Relaxed surfaces of Cs11TlBi4O12 (R3)

Miller indices refer to the conventional cell with roughly a = 13.2 Å, c = 16.1 Å. A slab's termination, or an adsorbate's site, needn't be the most stable one. Unless it was free, the lattice is the bulk crystal's, which may come from another functional.

A (11-20) slab (8 Bi, 22 Cs, 24 O and 2 Tl atoms), relaxed in r2SCAN with the first 22 atoms held:
56
Lattice="9.2597 0 0 0.2308 13.1745 0 0 0 29.1136" pbc="T T F"
Cs 4.69 13.107 12.619
Cs 9.155 6.58 12.707
Cs 0.193 0.268 13.025
Bi 2.378 3.301 13.025
Cs 4.925 6.836 13.025
Tl 7.044 9.778 13.025
Bi 2.55 9.876 13.132
Cs 6.851 3.298 13.224
O 0.359 3.544 13.323
O 4.63 9.969 13.266
O 2.735 1.832 14.417
O 7.319 8.032 14.697
O 5.118 6.246 16.02
Cs 2.291 6.582 16.07
O 9.124 13.04 16.096
Bi 7.133 6.575 16.178
Bi 6.867 0.096 16.271
Cs 5.018 9.56 16.286
Cs 2.687 12.968 16.287
Cs 0.293 2.934 16.396
Cs 4.457 3.295 16.588
Cs 9.097 9.932 16.566
O 7.381 1.454 8.591
Cs 2.199 0.064 9.522
Cs 5.067 2.816 9.547
O 9.08 6.541 9.724
Bi 7.035 6.705 9.733
O 5.205 12.889 9.694
Bi 7.263 13.084 9.836
Cs 2.493 6.194 9.966
Cs 8.961 3.287 10.05
Cs 0.259 9.56 10.069
Cs 4.686 10.031 10.098
O 6.579 5.18 11.018
O 6.948 8.295 11.095
O 2.354 2.209 11.285
O 7.017 1.104 11.544
O 2.266 11.246 11.639
O 2.396 8.214 11.912
O 2.455 8.924 17.542
O 6.874 1.697 17.655
O 6.684 11.849 17.676
O 7.135 7.778 17.83
O 2.211 4.649 18.219
O 2.31 1.559 18.527
Cs 4.592 6.516 19.225
Cs 9.349 13.083 19.242
Tl 6.884 3.319 19.325
Bi 2.485 9.914 19.368
O 0.441 10.156 19.534
Cs 4.744 0.223 19.57
O 4.644 3.238 19.606
Cs 0.466 6.916 19.637
Bi 2.538 3.251 19.674
Cs 6.995 9.809 19.746
O 2.805 8.265 20.481

A (11-20) slab (16 Bi, 44 Cs, 48 O and 4 Tl atoms), relaxed in r2SCAN with the first 44 atoms held:
112
Lattice="13.1765 0 0 -0.3244 18.5165 0 0 0 29.3933" pbc="T T F"
Cs 13.025 4.798 12.619
Cs 12.863 14.057 12.619
Cs 6.577 0.22 12.707
Cs 6.415 9.478 12.707
Tl 9.738 2.387 13.025
Cs 6.759 4.454 13.025
Bi 3.18 6.938 13.025
Cs 0.109 9.07 13.025
Tl 9.575 11.645 13.025
Cs 6.597 13.712 13.025
Bi 3.018 16.197 13.025
Cs -0.053 18.328 13.025
Bi 9.757 6.881 13.132
Bi 9.595 16.139 13.132
Cs 3.255 2.466 13.224
Cs 3.093 11.725 13.224
O 9.886 4.804 13.266
O 3.387 8.961 13.323
O 9.724 14.062 13.266
O 3.225 18.22 13.323
O 1.717 6.556 14.417
O 1.555 15.814 14.417
O 7.996 2.081 14.697
O 7.834 11.339 14.697
O 6.173 4.25 16.02
O 6.01 13.509 16.02
O 13.036 0.364 16.096
Cs 6.459 7.083 16.07
O 12.874 9.622 16.096
Cs 6.297 16.341 16.07
Bi 6.537 2.242 16.178
Bi 6.375 11.5 16.178
Bi 0.054 2.394 16.271
Cs 9.485 4.408 16.286
Cs 12.851 6.799 16.287
Bi -0.108 11.652 16.271
Cs 9.322 13.667 16.286
Cs 12.688 16.057 16.287
Cs 2.776 9.017 16.396
Cs 2.614 18.275 16.396
Cs 9.928 0.336 16.566
Cs 3.21 4.86 16.588
Cs 9.766 9.595 16.566
Cs 3.048 14.118 16.588
O 1.22 11.098 8.557
O 12.86 4.328 9.546
Cs -0.095 7.194 9.541
Cs 2.568 13.462 9.544
Cs -0.257 16.257 9.552
O 6.41 0.279 9.706
Bi 6.594 2.326 9.685
Bi 12.966 2.294 9.7
O 6.366 9.552 9.692
Bi 6.491 11.602 9.698
O 12.653 13.526 9.652
Cs 2.768 4.424 9.76
Bi 12.868 11.47 9.82
Cs 6.102 6.894 9.965
Cs 5.916 16.076 9.995
Cs 9.391 9.189 10.089
Cs 3.123 9.623 10.065
Cs 9.766 13.995 10.121
Cs 9.199 18.43 10.105
Cs 3.303 0.314 10.152
Cs 9.897 4.755 10.155
O 5.032 2.802 10.931
O 8.162 2.451 11.048
O 4.952 12.039 10.974
O 8.071 11.718 11.056
O 1.227 2.243 11.172
O 2.094 6.894 11.255
O 1.947 16.243 11.254
O 0.913 11.524 11.499
O 10.981 16.456 11.648
O 11.161 7.152 11.656
O 8.13 6.989 11.852
O 7.952 16.267 11.871
O 1.875 2.412 17.288
O 8.913 6.978 17.394
O 8.711 16.204 17.421
O 1.503 11.676 17.624
O 11.877 2.813 17.732
O 11.645 12.048 17.677
O 7.755 2.267 17.803
O 7.577 11.518 17.817
O 4.544 7.265 18.182
O 4.389 16.347 18.204
O 1.314 16.138 18.433
O 1.45 7.101 18.464
Cs 6.206 13.972 19.245
Cs 6.299 4.664 19.269
Bi 9.744 6.952 19.302
Cs 12.891 9.4 19.256
Bi 9.584 16.22 19.313
Cs 13.061 0.105 19.379
Tl 3.074 11.667 19.354
Tl 2.867 2.523 19.45
O 3.192 4.785 19.508
O 9.946 9.001 19.499
O 9.646 18.263 19.504
Bi 3.133 6.867 19.616
Cs -0.027 13.797 19.583
O 3.009 13.9 19.607
Bi 2.969 16.014 19.639
Cs 6.696 8.959 19.679
Cs 6.555 18.208 19.708
Cs 9.832 2.439 19.774
Cs 9.594 11.697 19.752
Cs 0.055 4.587 19.892
O 8.028 6.607 20.299
O 7.91 15.801 20.353
O 1.23 2.185 20.669

A (01-12) slab (8 Bi, 22 Cs, 24 O and 2 Tl atoms), relaxed in r2SCAN with the first 22 atoms held:
56
Lattice="9.2597 0 0 0 13.0133 0 0 0 29.0904" pbc="T T F"
Cs 0.408 3.136 12.541
Cs 5.018 9.752 12.58
Tl 7.044 0 12.798
Cs 4.572 2.944 12.902
Cs 6.966 6.307 12.905
Bi 2.494 6.507 12.908
Bi 2.55 12.906 12.896
Cs 9.097 9.472 12.952
O 4.63 12.772 12.988
O 0.474 6.208 13.151
O 2.289 1.346 14.313
O 6.727 8.439 14.777
O 5.233 3.512 15.853
Cs 2.687 9.751 15.987
Cs 4.69 0.406 16.127
O 9.124 9.942 16.06
Bi 7.248 3.353 16.182
Cs 2.407 3.462 16.189
Cs 0.011 6.824 16.187
Bi 7.098 9.767 16.291
Cs 5.04 6.507 16.444
Cs 0.424 0 16.462
O 6.639 1.89 8.431
Cs 8.958 0.43 9.437
Cs 2.538 3.182 9.397
Bi 7.015 9.821 9.532
O 4.966 9.901 9.472
O 9.02 3.535 9.659
Cs 4.574 6.948 9.674
Cs 4.975 0.023 9.752
Bi 6.979 3.314 9.796
Cs 2.296 10.241 9.872
Cs 0.264 6.427 10.01
O 7.129 8.151 10.736
O 7.345 11.292 10.96
O 2.362 0.966 11.152
O 6.996 1.981 11.435
O 2.868 5.142 11.415
O 2.424 8.152 11.643
O 7.227 1.744 17.477
O 2.472 7.378 17.575
O 7.491 4.777 17.659
O 7.069 8.471 17.907
O 3.002 11.657 18.044
O 2.614 1.743 18.331
Cs 5.063 3.347 19.164
Cs 0.531 9.636 19.242
O 4.784 6.263 19.331
Cs 7.107 12.685 19.309
Cs 0.085 2.968 19.447
Bi 2.688 6.423 19.4
Tl 7.126 6.532 19.403
Bi 2.542 0.031 19.494
O 0.492 12.878 19.49
Cs 4.688 9.428 19.718
O 2.483 8.066 20.522

A (12-32) slab (12 Bi, 33 Cs, 36 O and 3 Tl atoms), relaxed in r2SCAN with the first 37 atoms held:
84
Lattice="13.1765 0 0 0.1622 15.9706 0 0 0 28.8854" pbc="T T F"
Tl 10.062 9.35 12.142
Bi 10.093 1.41 12.206
Bi 3.493 1.531 12.19
Cs 3.263 13.621 12.33
Cs 3.221 5.534 12.377
O 13.085 5.409 12.66
O 4.906 0.18 12.799
O 1.817 0.509 12.772
O 5.447 7.572 12.976
O 8.925 0.008 13.151
O 8.559 7.769 13.221
O 1.513 8.007 13.23
O 3.622 2.844 13.805
Bi 6.967 6.689 14.027
Cs 6.902 10.348 14.092
Cs 6.946 14.476 14.095
Cs 6.761 2.32 14.185
Cs 0.496 2.85 14.23
Bi 0.273 6.702 14.204
Cs 0.595 10.843 14.24
O 3.874 11.149 14.156
Cs 0.161 14.818 14.2
O 1.732 5.588 15.194
Cs 3.664 8.123 15.532
O 2.204 13.435 15.482
Cs 3.534 0.216 15.606
Cs 10.168 4.165 15.734
O 6.772 7.724 15.782
Tl 3.474 4.049 15.914
Bi 3.667 12.079 15.978
Bi 10.244 12.199 15.962
Cs 9.809 0.232 16.149
Cs 9.851 8.319 16.102
O 6.497 0.107 16.432
O 8.567 11.178 16.544
O 11.656 10.849 16.571
O 12.036 2.271 16.748
Cs 10.274 14.587 8.246
Bi 10.085 6.574 8.483
Cs 9.972 10.73 8.556
Cs 9.678 2.899 8.685
O 7.153 10.585 8.856
O 11.501 5.26 9.217
O 8.475 5.532 9.221
O 12.009 12.899 9.406
O 8.27 13.391 9.697
O 1.946 12.957 9.888
O 10.232 7.986 10
Cs 0.49 15.362 10.157
Cs 7.119 8.164 10.285
O 10.446 0.573 10.364
Bi 0.323 11.881 10.408
Bi 7.017 11.906 10.353
Cs 13.148 3.597 10.521
Cs 13.107 7.697 10.519
Cs 7.26 15.945 10.594
Cs 6.62 4.304 10.689
O 8.584 2.678 11.56
O 8.409 10.884 11.593
Cs 3.59 9.622 11.918
Cs 10.308 13.342 11.897
Cs 10.091 5.537 11.974
O 13.247 12.891 12.211
O 1.933 2.566 16.769
O 2.467 10.716 16.91
O 8.09 2.673 16.996
Cs 0.431 8.923 17.575
O 10.351 13.478 17.627
Bi 0.452 1.5 17.815
Cs 0.478 12.866 17.82
Cs 7.168 5.513 17.889
Cs 6.616 9.498 17.945
Bi 6.932 1.339 18.021
O 10.193 5.598 18.033
Cs 7.217 13.572 17.971
Cs 0.265 5.086 18.089
O 8.472 0.119 18.803
O 8.588 8.041 19.02
O 11.644 8.1 19.169
Cs 10.232 10.548 19.327
O 0.101 2.658 19.41
Cs 10.405 2.84 19.408
Tl 10.368 14.823 19.539
Bi 10.132 6.843 19.69

A (10-11) slab (8 Bi, 22 Cs, 24 O and 2 Tl atoms), relaxed in r2SCAN with the first 32 atoms held:
56
Lattice="9.2597 0 0 0.1154 9.259 0 0 0 34.4888" pbc="T T F"
Cs 9.155 4.905 12.4
O 6.98 7.232 12.457
Cs 0.408 8.977 12.462
Cs 4.925 4.864 12.806
Cs 4.572 9.099 12.852
O 2.403 6.582 13.01
O 5.118 2.339 14.522
Cs 2.291 2.543 14.794
O 7.319 4.539 14.835
Bi 7.133 2.462 14.866
Tl 7.044 6.956 14.873
Bi 2.55 6.951 15.019
O 2.289 8.981 14.98
O 4.63 6.922 15.179
Cs 4.575 0.351 16.924
O 7.116 2.201 16.896
Cs 5.018 4.51 17.041
Cs 0.308 0.304 17.448
Cs 9.097 4.577 17.501
O 2.431 2.82 17.557
Cs 2.687 6.933 19.436
O 9.124 7.119 19.351
O 2.85 0.439 19.538
O 6.727 5.15 19.519
Bi 2.494 2.463 19.58
Bi 7.098 7.16 19.637
Cs 6.966 2.32 19.72
O 0.474 2.425 19.963
Cs 9.271 5.018 21.659
O 7.095 7.346 21.715
Cs 0.523 9.091 21.72
Cs 5.04 4.978 22.064
Cs 0.53 0.202 8.251
Cs 8.979 4.5 8.308
O 1.905 2.738 8.386
O 9.026 7.031 9.987
Cs 2.68 6.816 10.216
O 6.747 4.988 10.307
O 2.53 0.356 10.355
Bi 2.18 2.39 10.361
Bi 7.001 7.016 10.376
Cs 6.66 2.265 10.597
O 0.132 2.289 10.724
Cs 4.686 9.077 21.972
O 2.482 6.744 22.33
O 5.772 2.298 22.669
Cs 3.008 2.574 24.138
Tl 7.171 7.056 24.079
Bi 7.016 2.59 24.249
O 7.247 4.668 24.163
Bi 2.655 7.085 24.348
O 2.744 9.134 24.349
O 4.718 6.816 24.608
O 5.529 2.52 25.692
Cs 4.897 9.207 26.401
Cs 5.73 5.064 26.655
